Relaxed point defects in Li2TaNbO6 (R3)

Each is one defect in a periodic cell, named by the atoms that it adds and removes. Nearby atoms may have rearranged, and its site needn't be the most stable one. Unless it was free, the lattice is the bulk crystal's, which may come from another functional.

One interstitial H atom (HLi38Nb19O114Ta19, charge +1), relaxed in r2SCAN:
191
Lattice="7.7044 10.379 4.6134 12.8407 -1.4827 -4.6134 -5.1363 11.8617 -4.6134" pbc="T T T"
O 9.635 13.406 -7.657
O 9.354 7.241 -7.632
O 7.035 8.972 -7.649
O 4.132 10.531 -7.639
O 9.254 10.543 -7.64
O 6.726 11.767 -7.532
Li 7.81 13.447 -7.076
Li 5.13 8.917 -6.958
Li 10.276 8.905 -6.958
Nb 10.27 5.939 -6.234
Nb 2.566 10.378 -6.226
Nb 7.709 10.354 -6.227
Nb 10.282 14.834 -6.233
H 6.19 12.677 -6.13
O 6.076 13.357 -5.418
O 8.58 14.603 -5.353
O 11.167 1.283 -5.323
O 11.268 4.588 -5.318
O 8.594 5.741 -5.325
O 5.802 7.474 -5.316
O 10.935 7.477 -5.309
O 3.575 9.032 -5.318
O 8.705 9.024 -5.31
O 0.896 10.18 -5.315
O 6.033 10.189 -5.308
O 11.162 10.181 -5.321
O -1.903 11.923 -5.314
O 3.225 11.926 -5.312
O 8.361 11.91 -5.302
O 11.268 13.48 -5.311
O 10.935 16.372 -5.311
O 13.841 17.938 -5.313
Li 10.277 2.961 -4.679
Li 2.559 7.417 -4.592
Li 7.708 7.418 -4.588
Li 12.842 7.418 -4.598
Li -5.119 11.851 -4.61
Li 0.001 11.862 -4.597
Li 10.279 11.852 -4.601
Li 7.707 16.29 -4.607
Li 12.843 16.313 -4.607
Li 5.061 11.818 -4.472
Ta 10.244 0.009 -3.955
Ta 7.615 4.468 -4.002
Ta 12.838 4.462 -3.943
Ta -0.004 8.897 -3.938
Ta 5.136 8.895 -3.933
Ta 10.281 8.903 -3.933
Ta -2.561 13.344 -3.947
Ta 2.558 13.343 -3.932
Ta 7.744 13.331 -3.934
Ta 12.834 13.347 -3.938
Ta 10.253 17.798 -3.944
Ta 15.409 17.8 -3.941
O 7.021 14.864 -3.073
O 9.585 1.547 -3.037
O 6.716 3.114 -3.026
O 11.831 3.12 -3.028
O 4.222 4.259 -3.03
O 9.342 4.309 -3.037
O 14.484 4.262 -3.015
O 1.902 5.976 -3.021
O 7.03 5.981 -3.03
O 12.169 5.986 -3.025
O -1 7.561 -3.022
O 4.143 7.558 -3.019
O 9.275 7.57 -3.023
O 14.416 7.558 -3.019
O 1.653 8.705 -3.026
O 6.792 8.707 -3.018
O 11.931 8.715 -3.015
O -0.666 10.425 -3.022
O 4.471 10.429 -3.024
O 9.608 10.435 -3.027
O 14.744 10.429 -3.023
O 1.572 12.006 -3.019
O 6.707 12.016 -3.027
O 11.843 12.008 -3.019
O -0.915 13.153 -3.023
O 4.221 13.153 -3.028
O 9.361 13.169 -3.014
O 14.491 13.161 -3.021
O 1.901 14.877 -3.022
O 12.172 14.879 -3.025
O 9.277 16.445 -3.033
O 4.138 16.457 -3.027
O 14.411 16.468 -3.022
O 6.789 17.603 -3.029
O 11.923 17.613 -3.021
O 9.601 19.319 -3.018
Li 10.276 6.01 -2.353
Li 5.131 14.828 -2.352
Li 15.411 14.838 -2.371
Li 7.685 1.468 -2.338
Li -0.005 5.935 -2.345
Li 5.125 5.934 -2.33
Li 15.41 5.935 -2.343
Li 2.568 10.378 -2.337
Li 7.702 10.385 -2.343
Li 12.846 10.383 -2.339
Li -0.001 14.828 -2.34
Li 10.275 14.833 -2.329
Li 7.699 19.274 -2.337
Nb 10.16 3.11 -1.736
Nb -0.001 2.967 -1.624
Nb 5.132 2.973 -1.62
Nb 2.566 7.417 -1.618
Nb 7.704 7.419 -1.614
Nb 12.845 7.416 -1.62
Nb 17.975 7.425 -1.613
Nb 10.281 11.846 -1.607
Nb -0.002 11.86 -1.615
Nb 5.141 11.866 -1.606
Nb 15.396 11.871 -1.627
Nb 2.565 16.312 -1.616
Nb 7.698 16.308 -1.632
Nb 12.81 16.346 -1.646
Nb 5.138 20.76 -1.62
O 0.995 1.62 -0.697
O 6.145 1.628 -0.706
O 3.464 2.768 -0.711
O 8.605 2.784 -0.703
O 0.655 4.507 -0.694
O 5.795 4.513 -0.702
O 10.946 4.477 -0.694
O 3.567 6.071 -0.697
O 8.717 6.057 -0.72
O 13.844 6.061 -0.703
O 0.893 7.22 -0.703
O 6.036 7.219 -0.698
O 11.17 7.203 -0.71
O 16.306 7.221 -0.697
O 3.229 8.959 -0.699
O 8.371 8.953 -0.696
O 13.505 8.954 -0.697
O 18.651 8.963 -0.675
O 1.003 10.517 -0.698
O 6.143 10.512 -0.705
O 11.275 10.503 -0.698
O 16.403 10.519 -0.707
O 3.469 11.669 -0.698
O 8.603 11.665 -0.705
O 13.733 11.665 -0.703
O 0.657 13.406 -0.7
O 5.803 13.408 -0.701
O 10.931 13.403 -0.704
O 16.073 13.41 -0.703
O 3.569 14.965 -0.705
O 8.706 14.961 -0.714
O 13.825 14.959 -0.713
O 0.895 16.114 -0.703
O 6.031 16.108 -0.718
O 11.167 16.12 -0.707
O 8.358 17.841 -0.706
O 3.224 17.858 -0.694
O 6.138 19.411 -0.706
O 3.468 20.563 -0.706
Li 2.565 4.449 0.016
Li 7.688 4.463 0.039
Li 5.136 8.9 0.021
Li 10.275 8.891 0.02
Li 15.403 8.898 0.019
Li 2.566 13.348 0.013
Li 7.705 13.346 0.014
Li 12.815 13.331 0.012
Li 5.135 17.793 0.013
Ta 5.134 5.94 0.679
Ta 10.266 5.938 0.681
Ta 2.57 10.382 0.678
Ta 7.705 10.383 0.679
Ta 12.843 10.376 0.683
Ta 5.135 14.833 0.674
Ta 10.265 14.828 0.674
O 4.144 4.599 1.601
O 6.791 5.747 1.591
O 4.473 7.468 1.597
O 9.602 7.46 1.591
O 6.71 9.048 1.598
O 11.846 9.036 1.591
O 4.224 10.199 1.6
O 9.362 10.192 1.591
O 14.495 10.189 1.595
O 7.037 11.912 1.587
O 12.178 11.909 1.589
O 4.142 13.497 1.592
O 9.278 13.488 1.591
O 6.79 14.644 1.591
O 4.472 16.366 1.584
Li 7.696 7.419 2.276
Li 5.136 11.876 2.264
Li 10.273 11.865 2.266

One interstitial H atom (HLi38Nb19O114Ta19, charge -1), loosely relaxed in r2SCAN:
191
Lattice="7.7044 10.379 4.6134 12.8407 -1.4827 -4.6134 -5.1363 11.8617 -4.6134" pbc="T T T"
Li 7.706 10.38 -9.206
O 9.345 7.229 -7.63
O 7.034 8.948 -7.637
O 4.145 10.515 -7.632
O 9.282 10.52 -7.639
O 6.792 11.679 -7.636
O 9.61 13.384 -7.634
Li 10.267 8.895 -6.95
Li 7.701 13.356 -6.959
Li 5.138 8.898 -6.936
Nb 10.261 5.919 -6.229
Nb 2.569 10.369 -6.223
Nb 7.696 10.385 -6.227
Nb 10.268 14.829 -6.239
O 11.169 1.277 -5.317
O 11.205 4.548 -5.301
O 8.58 5.739 -5.319
O 5.791 7.477 -5.302
O 10.922 7.468 -5.316
O 3.565 9.026 -5.293
O 8.704 9.035 -5.316
O 0.901 10.174 -5.303
O 6.037 10.185 -5.32
O 11.167 10.186 -5.318
O -1.902 11.919 -5.315
O 3.239 11.912 -5.314
O 8.371 11.927 -5.314
O 6.144 13.482 -5.317
O 11.27 13.482 -5.313
O 8.601 14.635 -5.315
O 10.937 16.371 -5.318
O 13.842 17.926 -5.315
Li 10.25 2.943 -4.588
Li 7.698 7.421 -4.591
Li 12.823 7.401 -4.615
Li -0.001 11.854 -4.591
Li 5.145 11.862 -4.593
Li 10.271 11.862 -4.592
Li 7.706 16.314 -4.592
Li 12.839 16.311 -4.591
Li 2.568 7.416 -4.485
Ta 12.825 4.459 -3.966
Ta 10.271 -0.005 -3.938
Ta 7.696 4.452 -3.937
Ta 0.018 8.891 -3.904
Ta 5.12 8.886 -3.903
Ta 10.266 8.9 -3.94
Ta -2.567 13.34 -3.94
Ta 2.571 13.339 -3.936
Ta 7.708 13.351 -3.935
Ta 12.835 13.351 -3.938
Ta 10.272 17.795 -3.945
Ta 15.402 17.796 -3.935
O 9.601 1.523 -3.024
O 6.717 3.094 -3.029
O 11.822 3.11 -3.036
O 4.24 4.233 -3.032
O 14.454 4.237 -3.008
O 9.346 4.264 -3.014
O 1.929 5.949 -2.955
O 7.028 5.976 -3.016
O 12.178 5.984 -3.023
O -1.026 7.558 -3.034
O 4.157 7.596 -2.954
O 9.28 7.554 -3.025
O 14.415 7.607 -3.011
O 1.616 8.702 -2.954
O 6.802 8.717 -3.02
O 11.919 8.713 -3.018
O -0.676 10.433 -3.021
O 9.603 10.427 -3.026
O 14.758 10.449 -3.037
O 4.488 10.457 -3.035
O 1.584 11.998 -3.015
O 6.721 12.017 -3.018
O 11.85 12.004 -3.024
O -0.909 13.161 -3.023
O 4.235 13.171 -3.027
O 9.365 13.162 -3.022
O 14.491 13.167 -3.022
O 1.908 14.862 -3.016
O 7.047 14.882 -3.018
O 12.167 14.878 -3.019
O 4.154 16.454 -3.023
O 9.285 16.456 -3.021
O 14.407 16.457 -3.017
O 6.798 17.613 -3.017
O 11.925 17.61 -3.018
O 9.606 19.319 -3.02
Li 15.403 5.928 -2.391
Li 7.708 1.475 -2.336
Li 5.089 5.934 -2.331
Li 10.273 5.934 -2.337
Li 0.021 5.975 -2.336
Li 2.594 10.341 -2.33
Li 7.704 10.389 -2.337
Li 12.851 10.381 -2.346
Li 0.001 14.83 -2.337
Li 5.144 14.838 -2.335
Li 10.271 14.83 -2.323
Li 15.399 14.833 -2.336
Li 7.705 19.28 -2.323
Nb 0.001 2.966 -1.621
Nb 5.154 2.964 -1.615
Nb 10.279 2.968 -1.625
Nb 7.705 7.416 -1.62
Nb 12.843 7.42 -1.626
Nb 17.98 7.411 -1.625
Nb -0.001 11.863 -1.62
Nb 5.131 11.88 -1.615
Nb 10.279 11.869 -1.614
Nb 15.405 11.857 -1.626
Nb 2.564 16.317 -1.625
Nb 7.714 16.319 -1.61
Nb 12.829 16.317 -1.609
Nb 5.137 20.751 -1.613
Nb 2.567 7.415 -1.421
O 3.704 5.926 -0.81
O 0.709 7.174 -0.812
O 3.289 9.145 -0.813
O 1.004 1.614 -0.704
O 6.148 1.598 -0.704
O 3.481 2.76 -0.704
O 8.608 2.761 -0.704
O 0.669 4.485 -0.682
O 5.868 4.467 -0.687
O 10.941 4.51 -0.701
O 8.718 6.071 -0.703
O 13.845 6.069 -0.706
O 6.054 7.232 -0.684
O 11.175 7.222 -0.701
O 16.31 7.22 -0.703
O 8.374 8.961 -0.703
O 13.509 8.957 -0.7
O 18.645 8.952 -0.7
O 0.981 10.525 -0.683
O 6.141 10.532 -0.703
O 11.277 10.513 -0.701
O 16.411 10.513 -0.702
O 3.47 11.746 -0.689
O 8.605 11.669 -0.703
O 13.738 11.662 -0.705
O 0.658 13.413 -0.703
O 5.816 13.423 -0.704
O 10.938 13.403 -0.705
O 16.062 13.407 -0.703
O 3.578 14.972 -0.703
O 8.715 14.972 -0.689
O 13.831 14.964 -0.701
O 0.896 16.117 -0.703
O 6.042 16.125 -0.701
O 11.167 16.124 -0.68
O 3.23 17.857 -0.703
O 8.379 17.853 -0.679
O 6.137 19.413 -0.705
O 3.462 20.563 -0.702
Li 2.59 4.438 -0.002
Li 7.737 4.442 0.026
Li 5.134 8.919 0.001
Li 10.273 8.899 0.021
Li 15.41 8.896 0.023
Li 7.714 13.35 0.022
Li 12.836 13.339 0.021
Li 2.559 13.377 0.026
Li 5.134 17.802 0.021
H 2.566 7.417 0.272
Ta 5.136 5.915 0.648
Ta 2.584 10.388 0.647
Ta 10.278 5.935 0.676
Ta 7.709 10.385 0.673
Ta 12.841 10.375 0.679
Ta 5.141 14.835 0.677
Ta 10.27 14.849 0.71
O 4.139 4.592 1.591
O 6.805 5.722 1.58
O 4.514 7.439 1.602
O 9.604 7.461 1.589
O 6.72 9.046 1.594
O 11.848 9.035 1.59
O 4.227 10.188 1.591
O 9.362 10.196 1.589
O 14.497 10.183 1.598
O 7.036 11.912 1.588
O 12.181 11.897 1.595
O 4.153 13.499 1.598
O 9.281 13.477 1.593
O 6.795 14.652 1.599
O 4.455 16.361 1.584
Li 7.699 7.409 2.268
Li 5.137 11.864 2.276
Li 10.279 11.862 2.277

N in place of one O atom (Li16NNb8O47Ta8, charge +1, atomic moments summing to 1.4 μB), loosely relaxed in r2SCAN:
80
Lattice="-5.1363 -8.8963 0 -10.2726 0 0 -5.1363 -2.9654 -9.2268" pbc="T T T"
Li -12.875 -7.413 -9.197
Li -5.145 -2.982 -9.193
Ta -10.181 -6.166 -8.722
Ta -17.986 -10.385 -8.541
Ta -12.855 -10.375 -8.543
Ta -15.419 -5.915 -8.547
O -16.329 -10.59 -7.602
O -11.198 -10.566 -7.622
O -8.368 -8.857 -7.633
O -13.507 -8.837 -7.627
O -16.414 -7.269 -7.643
O -11.253 -7.279 -7.65
O -13.759 -6.115 -7.629
O -8.629 -6.125 -7.636
N -10.811 -4.447 -7.601
O -5.818 -4.398 -7.627
O -13.845 -2.832 -7.628
O -8.733 -2.817 -7.629
Li -15.41 -8.863 -6.971
Li -7.734 -4.444 -6.966
Li -10.269 -8.91 -6.908
Li -13.011 -4.455 -6.833
Nb -12.856 -7.405 -6.223
Nb -7.692 -7.414 -6.222
Nb -5.16 -2.945 -6.228
Nb -10.263 -2.863 -6.148
O -12.166 -5.83 -5.354
O -9.621 -10.312 -5.31
O -14.664 -10.236 -5.285
O -16.959 -8.762 -5.31
O -11.84 -8.738 -5.307
O -14.509 -7.573 -5.296
O -9.37 -7.617 -5.318
O -7.053 -5.867 -5.31
O -14.411 -4.295 -5.309
O -9.297 -4.286 -5.306
O -6.819 -3.161 -5.305
O -11.942 -3.139 -5.31
Li -7.728 -10.362 -4.588
Li -10.271 -5.928 -4.62
Li -5.144 -5.904 -4.636
Li -7.657 -1.469 -4.569
Ta -15.39 -8.903 -3.928
Ta -10.277 -8.88 -3.936
Ta -12.851 -4.458 -3.927
Ta -7.712 -4.439 -3.933
O -13.758 -9.065 -2.969
O -8.625 -9.091 -3.01
O -10.939 -7.36 -3.02
O -5.833 -7.364 -3.022
O -13.829 -5.819 -3.049
O -8.704 -5.79 -3.027
O -11.194 -4.632 -3.007
O -6.056 -4.642 -3.016
O -8.371 -2.917 -3.004
O -3.228 -2.916 -3.026
O -11.255 -1.332 -3.016
O -6.141 -1.333 -3.025
Li -5.139 -2.963 -2.459
Li -12.813 -7.405 -2.331
Li -7.753 -7.424 -2.346
Li -10.272 -2.961 -2.315
Nb -5.163 -6.022 -1.671
Nb -10.266 -5.91 -1.627
Nb -7.696 -1.484 -1.604
Nb -2.57 -1.481 -1.615
O -4.359 -4.454 -0.79
O -12.147 -8.868 -0.657
O -7.05 -8.834 -0.69
O -14.404 -7.301 -0.699
O -9.246 -7.259 -0.708
O -11.926 -6.171 -0.699
O -6.785 -6.115 -0.677
O -9.616 -4.381 -0.693
O -6.684 -2.851 -0.687
O -11.834 -2.826 -0.702
O -9.365 -1.682 -0.689
O -4.246 -1.689 -0.695
Li -10.226 -8.842 -0.083
Li -12.741 -4.5 -0.014

N in place of one O atom (Li16NNb8O47Ta8, charge +3, atomic moments summing to 1.5 μB), loosely relaxed in r2SCAN:
80
Lattice="-5.1363 -8.8963 0 -10.2726 0 0 -5.1363 -2.9654 -9.2268" pbc="T T T"
Li -17.861 -7.475 -9.191
Li -15.359 -2.982 -9.191
Ta -10.179 -6.216 -8.707
Ta -12.846 -10.494 -8.595
Ta -15.439 -5.917 -8.556
Ta -17.996 -10.378 -8.549
O -11.29 -7.421 -7.754
O -16.428 -7.269 -7.651
O -13.911 -2.799 -7.665
O -16.345 -10.751 -7.602
O -11.25 -10.567 -7.564
O -13.655 -8.964 -7.608
O -8.323 -8.864 -7.598
O -13.763 -6.176 -7.638
O -8.656 -6.115 -7.57
O -5.795 -4.416 -7.591
O -8.77 -2.879 -7.643
Li -15.604 -8.935 -7.028
Li -13.226 -4.438 -7.034
Li -10.226 -8.92 -6.913
Li -7.726 -4.462 -6.922
N -11.231 -5.093 -6.776
Nb -12.963 -7.659 -6.438
Nb -7.675 -7.369 -6.2
Nb -5.155 -2.923 -6.21
Nb -10.204 -2.843 -6.105
O -11.78 -5.7 -5.809
O -14.293 -4.3 -5.359
O -9.605 -10.309 -5.286
O -16.888 -8.744 -5.334
O -11.818 -8.689 -5.325
O -9.329 -7.617 -5.278
O -14.425 -7.547 -5.255
O -7.004 -5.855 -5.271
O -9.233 -4.268 -5.279
O -6.781 -3.152 -5.262
O -14.644 -10.26 -5.25
O -11.883 -3.082 -5.207
Li -15.331 -5.886 -4.685
Li -7.693 -10.262 -4.631
Li -10.095 -5.93 -4.475
Li -7.626 -1.461 -4.507
Ta -15.416 -8.887 -3.899
Ta -10.273 -8.863 -3.922
Ta -7.677 -4.42 -3.898
Ta -12.894 -4.304 -3.873
O -13.811 -5.773 -3.089
O -11.211 -4.658 -3.053
O -13.77 -9.061 -2.963
O -8.639 -9.103 -2.959
O -5.85 -7.351 -3.005
O -10.935 -7.331 -3.034
O -8.688 -5.772 -3.017
O -8.348 -2.911 -2.963
O -11.283 -1.304 -2.991
O -6.158 -1.305 -3.026
O -6.03 -4.604 -2.947
O -3.32 -2.9 -2.919
Li -12.82 -7.377 -2.378
Li -7.784 -7.401 -2.385
Li -5.235 -2.909 -2.412
Li -10.268 -2.953 -2.335
Nb -5.176 -6.03 -1.686
Nb -10.273 -5.902 -1.618
Nb -2.612 -1.472 -1.559
Nb -7.711 -1.438 -1.595
O -6.997 -8.85 -0.651
O -12.151 -8.831 -0.678
O -14.381 -7.272 -0.713
O -9.229 -7.267 -0.726
O -11.9 -6.152 -0.657
O -6.77 -6.144 -0.654
O -4.349 -4.457 -0.698
O -9.614 -4.367 -0.717
O -11.85 -2.826 -0.698
O -9.36 -1.674 -0.66
O -6.636 -2.761 -0.622
O -4.24 -1.647 -0.548
Li -7.701 -4.399 -0.171
Li -10.271 -8.798 -0.105

N in place of one O atom (Li16NNb8O47Ta8, atomic moments summing to 0.7 μB), loosely relaxed in r2SCAN:
80
Lattice="-5.1363 -8.8963 0 -10.2726 0 0 -5.1363 -2.9654 -9.2268" pbc="T T T"
Li -17.97 -7.415 -9.209
Li -12.839 -7.41 -9.212
Li -15.399 -2.965 -9.214
Li -10.273 -2.974 -9.204
Ta -15.428 -5.921 -8.569
Ta -17.976 -10.375 -8.55
Ta -12.85 -10.37 -8.549
Ta -10.27 -5.931 -8.547
O -13.531 -8.839 -7.652
O -13.751 -6.094 -7.675
O -16.326 -10.573 -7.625
O -11.201 -10.54 -7.605
O -8.359 -8.843 -7.634
O -16.39 -7.272 -7.642
O -11.267 -7.277 -7.645
O -8.616 -6.121 -7.619
O -10.937 -4.404 -7.633
O -5.808 -4.391 -7.639
O -13.845 -2.815 -7.634
O -8.698 -2.822 -7.631
Li -10.237 -8.86 -6.981
Li -12.842 -4.435 -6.969
Li -7.71 -4.448 -6.951
Li -15.422 -8.897 -6.944
Nb -12.883 -7.375 -6.268
Nb -7.691 -7.41 -6.221
Nb -10.272 -2.968 -6.227
Nb -5.146 -2.965 -6.232
O -14.751 -10.327 -5.308
O -9.618 -10.312 -5.313
O -16.961 -8.767 -5.311
N -11.855 -8.79 -5.307
O -14.531 -7.596 -5.31
O -9.329 -7.612 -5.284
O -12.192 -5.876 -5.309
O -7.021 -5.864 -5.311
O -14.415 -4.302 -5.306
O -9.274 -4.321 -5.307
O -11.945 -3.171 -5.316
O -6.813 -3.17 -5.312
Li -10.279 -5.952 -4.607
Li -5.135 -5.929 -4.588
Li -2.557 -1.477 -4.59
Li -7.742 -1.529 -4.549
Ta -15.403 -8.893 -3.937
Ta -10.266 -8.925 -3.915
Ta -7.707 -4.458 -3.937
Ta -12.846 -4.444 -3.936
O -13.736 -9.091 -3.025
O -8.572 -9.095 -3.015
O -10.962 -7.393 -3.04
O -5.8 -7.377 -3.007
O -13.839 -5.79 -3.019
O -8.702 -5.804 -3.026
O -11.189 -4.649 -3.019
O -6.056 -4.643 -3.008
O -8.364 -2.926 -3.019
O -3.232 -2.922 -3.016
O -6.091 -1.369 -2.968
O -11.246 -1.347 -3.015
Li -12.85 -7.416 -2.334
Li -7.699 -7.414 -2.343
Li -10.271 -2.965 -2.342
Li -5.123 -2.983 -2.317
Nb -10.271 -5.931 -1.622
Nb -5.135 -5.93 -1.615
Nb -7.694 -1.486 -1.61
Nb -2.565 -1.464 -1.622
O -12.177 -8.84 -0.689
O -7.031 -8.838 -0.678
O -14.407 -7.279 -0.692
O -9.275 -7.29 -0.705
O -11.942 -6.138 -0.707
O -6.809 -6.133 -0.702
O -9.61 -4.398 -0.709
O -4.468 -4.39 -0.696
O -11.835 -2.835 -0.705
O -6.702 -2.834 -0.686
O -9.377 -1.682 -0.714
O -4.227 -1.687 -0.694

N in place of one O atom (Li16NNb8O47Ta8, charge +2, atomic moments summing to 0.7 μB), loosely relaxed in r2SCAN:
80
Lattice="-5.1363 -8.8963 0 -10.2726 0 0 -5.1363 -2.9654 -9.2268" pbc="T T T"
Li -17.968 -7.428 -9.199
Li -10.337 -3.007 -9.198
Ta -17.966 -10.366 -8.563
Ta -13.072 -10.283 -8.631
Ta -15.458 -5.872 -8.572
Ta -10.241 -5.896 -8.569
O -13.673 -8.76 -7.738
O -8.305 -8.803 -7.68
O -11.301 -7.221 -7.693
O -10.924 -4.378 -7.651
O -16.348 -10.601 -7.608
O -16.385 -7.223 -7.601
O -8.625 -6.109 -7.598
O -13.754 -6.038 -7.645
O -5.801 -4.316 -7.646
O -8.66 -2.798 -7.581
O -13.984 -2.718 -7.64
Li -10.091 -8.604 -7.104
Li -12.804 -4.349 -7.016
Li -15.47 -8.905 -6.921
Li -7.699 -4.424 -6.934
O -11.531 -9.991 -6.846
Nb -12.924 -7.29 -6.363
Nb -7.661 -7.407 -6.223
Nb -10.255 -2.995 -6.206
Nb -5.087 -3.02 -6.13
N -11.79 -9.114 -5.86
O -9.404 -7.694 -5.39
O -14.761 -10.353 -5.278
O -16.954 -8.762 -5.304
O -14.461 -7.654 -5.301
O -12.156 -5.956 -5.269
O -7.026 -5.897 -5.269
O -14.408 -4.387 -5.273
O -9.27 -4.346 -5.287
O -11.96 -3.231 -5.333
O -6.79 -3.227 -5.277
O -9.501 -10.432 -5.198
Li -10.257 -6.008 -4.662
Li -12.751 -1.525 -4.579
Li -15.406 -5.992 -4.533
Li -7.767 -1.628 -4.516
Ta -10.196 -8.941 -3.954
Ta -15.392 -8.901 -3.923
Ta -7.701 -4.478 -3.912
Ta -12.836 -4.443 -3.912
O -10.949 -7.41 -3.112
O -6.151 -1.337 -3.072
O -13.73 -9.099 -3.028
O -8.598 -9.065 -2.975
O -5.78 -7.371 -3.009
O -13.819 -5.799 -2.997
O -8.688 -5.84 -2.99
O -6.062 -4.662 -2.96
O -11.156 -4.625 -3.012
O -8.373 -2.945 -3.015
O -3.194 -2.941 -2.981
O -11.271 -1.327 -2.986
Li -12.825 -7.436 -2.366
Li -7.657 -7.396 -2.391
Li -5.122 -2.962 -2.337
Li -10.248 -2.924 -2.348
Nb -10.312 -5.869 -1.686
Nb -5.098 -5.925 -1.601
Nb -7.674 -1.493 -1.633
Nb -2.537 -1.429 -1.572
O -12.197 -8.863 -0.666
O -14.401 -7.295 -0.698
O -9.325 -7.314 -0.683
O -11.942 -6.169 -0.735
O -9.645 -4.409 -0.688
O -4.446 -4.397 -0.674
O -11.849 -2.825 -0.663
O -6.668 -2.829 -0.733
O -9.37 -1.718 -0.73
O -4.233 -1.661 -0.715
O -7.005 -8.834 -0.571
O -6.749 -6.195 -0.591
Li -7.671 -4.424 -0.055
Li -10.179 -0.054 -0.118
